Relaxed crystal structures

BiHgSbS4 (C2/m), relaxed in r2SCAN+D4:
{"group": "C2/m", "cell": {"a": 14.375, "b": 4.012, "c": 14.125, "beta": 119.1}, "sites": [["Bi", "4i", 0.226, 0, 0.3686], ["Hg", "2a", 0, 0, 0], ["Hg", "2c", 0, 0, 0.5], ["Sb", "4i", 0.3489, 0, 0.1315], ["S", "4i", 0.0066, 0, 0.8361], ["S", "4i", 0.1565, 0, 0.6702], ["S", "4i", 0.3049, 0, 0.9383], ["S", "4i", 0.3732, 0, 0.5718]]}

Bi2S3 (Pnma), relaxed in r2SCAN+D4:
{"group": "Pnma", "cell": {"a": 11.425, "b": 3.989, "c": 11.1}, "sites": [["Bi", "4c", 0.5151, 0.25, 0.1741], ["Bi", "4c", 0.6593, 0.75, 0.4671], ["S", "4c", 0.6215, 0.75, 0.0571], ["S", "4c", 0.7131, 0.25, 0.3074], ["S", "4c", 0.4513, 0.75, 0.3715]]}

Bi2S3 (R-3m), relaxed in r2SCAN+D4:
{"group": "R-3m", "cell": {"a": 4.02, "c": 28.272}, "sites": [["Bi", "6c", 0, 0, 0.3993], ["S", "3a", 0, 0, 0], ["S", "6c", 0, 0, 0.2169]]}

Bi2S3 (P-3m1), relaxed in r2SCAN+D4:
{"group": "P-3m1", "cell": {"a": 4.021, "c": 9.531}, "sites": [["S", "1a", 0, 0, 0], ["Bi", "2d", "1/3", "2/3", 0.1957], ["S", "2d", "2/3", "1/3", 0.3449]]}

HgS (P63/mmc), relaxed in r2SCAN+D4:
{"group": "P6_3/mmc", "cell": {"a": 4.317, "c": 6.312}, "sites": [["Hg", "2c", "1/3", "2/3", 0.25], ["S", "2d", "1/3", "2/3", 0.75]]}

Bi2S5 (C2), relaxed in r2SCAN+D4:
{"group": "C2", "cell": {"a": 13.892, "b": 8.08, "c": 14.616, "beta": 112.29}, "sites": [["Bi", "4c", 0.2228, 0.0008, 0.1382], ["Bi", "4c", 0.2223, 0.5, 0.1381], ["Bi", "4c", 0.4715, 0.2506, 0.1367], ["Bi", "4c", 0.4726, 0.7499, 0.1386], ["S", "2a", 0, -0.0028, 0], ["S", "2a", 0, 0.498, 0], ["S", "4c", 0.2508, 0.2509, -0.0004], ["S", "4c", 0.9304, -0.0021, 0.242], ["S", "4c", 0.9322, 0.4976, 0.2438], ["S", "4c", 0.1807, 0.2498, 0.2446], ["S", "4c", 0.1815, 0.7529, 0.2418], ["S", "4c", 0.0585, 0.2185, 0.4731], ["S", "4c", 0.1444, 0.8315, 0.4707], ["S", "4c", 0.9208, 0.6674, 0.4625], ["S", "4c", 0.8294, 0.0486, 0.4515]]}

HgSb2S4 (C2/m), relaxed in r2SCAN+D4:
{"group": "C2/m", "cell": {"a": 14.593, "b": 3.943, "c": 13.773, "beta": 117.09}, "sites": [["Sb", "4i", 0.2321, 0, 0.3708], ["Hg", "2a", 0, 0, 0], ["Hg", "2c", 0, 0, 0.5], ["Sb", "4i", 0.3463, 0, 0.1298], ["S", "4i", 0.0121, 0, 0.8346], ["S", "4i", 0.1544, 0, 0.6634], ["S", "4i", 0.3063, 0, 0.9355], ["S", "4i", 0.3619, 0, 0.565]]}

BiSbS3 (C2/m), relaxed in r2SCAN:
{"group": "C2/m", "cell": {"a": 14.207, "b": 3.933, "c": 9.908, "beta": 97.37}, "sites": [["Bi", "4i", 0.6944, 0, 0.636], ["Sb", "4i", 0.8816, 0, 0.0418], ["S", "4i", 0.1308, 0, 0.4609], ["S", "4i", 0.457, 0, 0.1907], ["S", "4i", 0.2663, 0, 0.8528]]}

Bi2S3 (C2/m), relaxed in r2SCAN+D4:
{"group": "C2/m", "cell": {"a": 14.599, "b": 3.978, "c": 9.459, "beta": 95.41}, "sites": [["Bi", "4i", 0.6845, 0, 0.6305], ["Bi", "4i", 0.8788, 0, 0.0124], ["S", "4i", 0.1361, 0, 0.4448], ["S", "4i", 0.459, 0, 0.1758], ["S", "4i", 0.2626, 0, 0.8417]]}

BiSbS3 (P21/m), relaxed in r2SCAN:
{"group": "P2_1/m", "cell": {"a": 8.017, "b": 3.939, "c": 9.44, "beta": 95.08}, "sites": [["Bi", "2e", 0.8776, 0.75, 0.6323], ["Sb", "2e", 0.2474, 0.75, 0.0026], ["S", "2e", 0.8106, 0.25, 0.4275], ["S", "2e", 0.3928, 0.25, 0.1395], ["S", "2e", -0.0092, 0.25, 0.841]]}

Bi3SbS6 (C2/m), relaxed in r2SCAN+D4:
{"group": "C2/m", "cell": {"a": 24.374, "b": 3.953, "c": 17.155, "beta": 139.52}, "sites": [["Bi", "4i", 0.6707, 0, 0.7081], ["Bi", "4i", 0.8737, 0, 0.1246], ["Bi", "4i", 0.2242, 0, 0.5677], ["Sb", "4i", 0.4013, 0, 0.952], ["S", "4i", 0.0988, 0, 0.5491], ["S", "4i", 0.282, 0, 0.9164], ["S", "4i", 0.4449, 0, 0.2802], ["S", "4i", 0.6468, 0, 0.4091], ["S", "4i", 0.8149, 0, 0.7744], ["S", "4i", 0.9767, 0, 0.1176]]}

Bi2S3 (P21/m), relaxed in r2SCAN+D4:
{"group": "P2_1/m", "cell": {"a": 7.208, "b": 4.023, "c": 9.788, "beta": 93.02}, "sites": [["Bi", "2e", 0.8916, 0.75, 0.6412], ["Bi", "2e", 0.2541, 0.75, 0.0019], ["S", "2e", 0.7756, 0.25, 0.4672], ["S", "2e", 0.4128, 0.25, 0.1552], ["S", "2e", 0.0445, 0.25, 0.8342]]}

Bi3SbS6 (C2/m), relaxed in r2SCAN:
{"group": "C2/m", "cell": {"a": 30.679, "b": 3.981, "c": 9.504, "beta": 96.87}, "sites": [["Sb", "4i", 0.9417, 0, 0.0429], ["Bi", "4i", 0.8492, 0, 0.6585], ["Bi", "4i", 0.3138, 0, 0.0157], ["Bi", "4i", 0.4102, 0, 0.3978], ["S", "4i", 0.4788, 0, 0.185], ["S", "4i", 0.381, 0, 0.8632], ["S", "4i", 0.3283, 0, 0.4568], ["S", "4i", 0.7759, 0, 0.858], ["S", "4i", 0.8777, 0, 0.1813], ["S", "4i", 0.931, 0, 0.5922]]}

BiSbS3 (C2/m), relaxed in r2SCAN+D4:
{"group": "C2/m", "cell": {"a": 13.861, "b": 3.922, "c": 9.768, "beta": 98.59}, "sites": [["Bi", "4i", 0.6904, 0, 0.6329], ["Sb", "4i", 0.8849, 0, 0.0421], ["S", "4i", 0.128, 0, 0.4509], ["S", "4i", 0.4637, 0, 0.1939], ["S", "4i", 0.2659, 0, 0.8516]]}
